Relaxed structures: P-6m2 WN(10-10) on Fm-3m BaSe(100)

5 cells of WN(10-10) on 2 of BaSe(100), with [1-21-6] along [001]; the film is strained by +3.9% and +2.4% in the plane and −2.0% along its normal. The learned potential PET-MAD placed the film on the substrate, for up to three pairs of terminations. DFT then relaxed up to 6 Å on each side of the interface, with the rest of the substrate held and the rest of the film rigid, and the same atoms of each slab alone.

The interface (12 Ba, 25 N, 12 Se and 25 W atoms), relaxed in r2SCAN+rVV10:
74
Lattice="4.6734 4.6734 0 -4.6734 4.6734 0 0 0 43.2" pbc="T T F"
Se 0.002 0.005 6.794
Ba -2.334 2.341 6.817
Ba 2.339 2.34 6.817
Se 0.002 4.679 6.794
Ba 0.003 0.005 10.046
Ba 0.003 4.679 10.046
Se -2.335 2.343 10.052
Se 2.338 2.343 10.052
Se 0 0 13.367
Ba -2.337 2.337 13.367
Ba 2.337 2.337 13.367
Se 0 4.673 13.367
Ba 0 0 16.672
Se -2.337 2.337 16.672
Se 2.337 2.337 16.672
Ba 0 4.673 16.672
Ba -2.34 2.341 19.938
Se -0.003 0.005 20.003
Ba 2.334 2.342 20.017
Se -0.004 4.678 20.002
Se -2.343 2.344 23.04
Ba -0.007 4.684 23.346
Ba -0.005 0.01 23.383
Se 2.329 2.35 23.7
N 0.423 1.328 26.067
N 1.391 4.322 26.059
N -1.413 5.061 26.059
N -0.445 8.055 26.067
N -2.348 2.357 26.177
W 2.324 2.355 26.544
W -0.549 3.293 26.792
W -3.295 4.242 26.805
W 3.274 5.139 26.804
W 0.525 6.088 26.791
N 2.769 3.678 28.348
N -0.919 1.925 28.442
N -0.012 4.692 28.406
N -2.795 5.701 28.351
N 0.895 7.451 28.441
W -0.009 0.021 29.144
W 0.93 2.83 29.128
W -0.953 6.557 29.129
W -1.889 3.771 29.154
W 1.868 5.615 29.155
N 0.456 1.417 30.779
N -2.348 2.352 30.779
N 1.39 4.221 30.779
N -1.414 5.156 30.779
N -0.479 7.96 30.779
W 2.325 2.35 31.571
W -0.479 3.285 31.571
W -3.284 4.22 31.571
W 3.259 5.154 31.571
W 0.455 6.089 31.571
N -0.947 1.888 33.177
N 2.792 3.757 33.177
N -0.013 4.692 33.177
N -2.817 5.627 33.177
N 0.922 7.496 33.177
W 0.918 2.818 34.015
W -1.885 3.753 34.015
W 4.657 4.687 34.015
W 1.853 5.622 34.015
W -0.951 6.557 34.015
N 0.456 1.419 35.644
N -2.348 2.353 35.644
N 1.391 4.223 35.644
N -1.413 5.157 35.644
N -0.478 7.961 35.644
W 2.324 2.351 36.286
W -0.48 3.285 36.286
W -3.284 4.22 36.286
W 3.259 5.155 36.286
W 0.455 6.09 36.286

The strained slab of P-6m2 WN(10-10) alone (25 N and 25 W atoms), relaxed in r2SCAN+rVV10:
50
Lattice="4.6734 4.6734 0 -4.6734 4.6734 0 0 0 24" pbc="T T F"
N 0.446 1.426 6.891
N -2.358 2.361 6.891
N 1.381 4.23 6.891
N -1.423 5.164 6.891
N -0.488 7.969 6.891
W 2.312 2.364 7.568
W -0.493 3.299 7.568
W -3.296 4.234 7.568
W 3.247 5.168 7.568
W 0.443 6.103 7.568
N -0.954 1.901 9.206
N 2.784 3.769 9.206
N -0.02 4.703 9.206
N -2.824 5.638 9.206
N 0.914 7.507 9.206
W -0.021 0.026 9.944
W 0.914 2.83 9.944
W -1.891 3.764 9.944
W 1.848 5.634 9.943
W -0.956 6.568 9.944
N 0.445 1.426 11.584
N -2.359 2.36 11.584
N 1.38 4.23 11.584
N -1.424 5.165 11.584
N -0.49 7.969 11.584
W 2.314 2.359 12.376
W -0.49 3.293 12.376
W -3.294 4.228 12.376
W 3.249 5.163 12.376
W 0.445 6.097 12.376
N -0.958 1.897 13.982
N 2.781 3.766 13.982
N -0.023 4.7 13.982
N -2.827 5.635 13.982
N 0.912 7.505 13.982
W 0.908 2.826 14.82
W -1.896 3.761 14.82
W 4.647 4.696 14.82
W 1.843 5.63 14.82
W -0.961 6.565 14.82
N 0.446 1.427 16.449
N -2.358 2.362 16.449
N 1.381 4.231 16.449
N -1.424 5.166 16.449
N -0.489 7.97 16.449
W 2.314 2.359 17.091
W -0.49 3.294 17.091
W -3.294 4.229 17.091
W 3.249 5.163 17.091
W 0.445 6.098 17.091
